Relaxed structures: Pnma TiSi(001) on F-43m ZnS(110)

5 cells of TiSi(001) on 6 of ZnS(110), with [100] along [1-1-2]; the film is strained by +2.6% and +1.2% in the plane and −0.8% along its normal. The learned potential PET-MAD placed the film on the substrate, for up to three pairs of terminations. DFT then relaxed up to 6 Å on each side of the interface, with the rest of the substrate held and the rest of the film rigid, and the same atoms of each slab alone.

The strained slab of Pnma TiSi(001) alone (50 Si and 50 Ti atoms), relaxed in r2SCAN+rVV10:
100
Lattice="3.7975 5.3705 0 -15.19 10.7409 0 0 0 24" pbc="T T F"
Si -1.006 2.12 6.54
Si -4.044 4.268 6.54
Si -7.082 6.416 6.54
Si -10.12 8.564 6.54
Si -13.158 10.713 6.54
Ti 3.347 5.052 6.625
Ti 0.309 7.2 6.625
Ti -2.73 9.349 6.625
Ti -5.767 11.497 6.625
Ti -8.806 13.645 6.625
Si 0.879 4.785 7.442
Si -2.159 6.933 7.442
Si -5.197 9.081 7.442
Si -8.235 11.229 7.442
Si -11.273 13.377 7.442
Ti 1.297 2.154 7.671
Ti -1.741 4.303 7.67
Ti -4.778 6.451 7.67
Ti -7.817 8.599 7.67
Ti -10.854 10.747 7.67
Ti -1.575 1.314 8.978
Ti -4.613 3.462 8.978
Si 2.689 4.121 8.995
Ti -7.651 5.61 8.978
Si -0.349 6.269 8.995
Ti -10.689 7.759 8.978
Si -3.388 8.417 8.995
Ti -13.727 9.907 8.978
Si -6.425 10.566 8.995
Si -9.464 12.714 8.995
Si 0.801 1.452 10.054
Si -2.237 3.6 10.054
Ti 0.334 4.013 10.076
Si -5.275 5.748 10.054
Ti -2.704 6.162 10.076
Si -8.313 7.896 10.054
Ti -5.742 8.31 10.076
Si -11.351 10.045 10.054
Ti -8.78 10.458 10.076
Ti -11.818 12.606 10.075
Ti 3.22 4.873 11.406
Ti 0.182 7.021 11.406
Ti -2.856 9.169 11.406
Ti -5.894 11.317 11.406
Ti -8.932 13.465 11.406
Si -1.041 2.068 11.479
Si -4.079 4.216 11.479
Si -7.117 6.364 11.479
Si -10.155 8.513 11.479
Si -13.193 10.661 11.479
Si 0.857 4.753 12.52
Si -2.181 6.902 12.52
Si -5.219 9.05 12.52
Si -8.257 11.198 12.52
Si -11.295 13.346 12.52
Ti 1.315 2.184 12.594
Ti -1.723 4.332 12.594
Ti -4.761 6.48 12.594
Ti -7.799 8.629 12.594
Ti -10.837 10.777 12.594
Ti -1.563 1.331 13.89
Ti -4.601 3.479 13.89
Si 2.7 4.139 13.93
Ti -7.639 5.627 13.89
Si -0.338 6.287 13.93
Ti -10.677 7.776 13.89
Si -3.376 8.435 13.93
Ti -13.715 9.924 13.89
Si -6.414 10.584 13.93
Si -9.452 12.732 13.93
Si 0.791 1.44 14.992
Si -2.247 3.588 14.992
Ti 0.326 4.004 15.016
Si -5.285 5.736 14.992
Ti -2.712 6.152 15.016
Si -8.323 7.884 14.992
Ti -5.75 8.3 15.016
Si -11.361 10.032 14.992
Ti -8.788 10.448 15.016
Ti -11.826 12.597 15.016
Ti 3.193 4.838 16.324
Ti 0.154 6.986 16.324
Ti -2.884 9.134 16.324
Ti -5.922 11.282 16.324
Ti -8.96 13.43 16.324
Si -1.053 2.054 16.527
Si -4.091 4.203 16.527
Si -7.129 6.351 16.527
Si -10.167 8.499 16.527
Si -13.205 10.647 16.527
Ti 1.434 2.35 17.347
Ti -1.604 4.498 17.347
Ti -4.642 6.647 17.347
Ti -7.68 8.795 17.347
Ti -10.718 10.943 17.347
Si 0.886 4.799 17.439
Si -2.152 6.947 17.439
Si -5.19 9.096 17.439
Si -8.227 11.244 17.439
Si -11.266 13.392 17.439
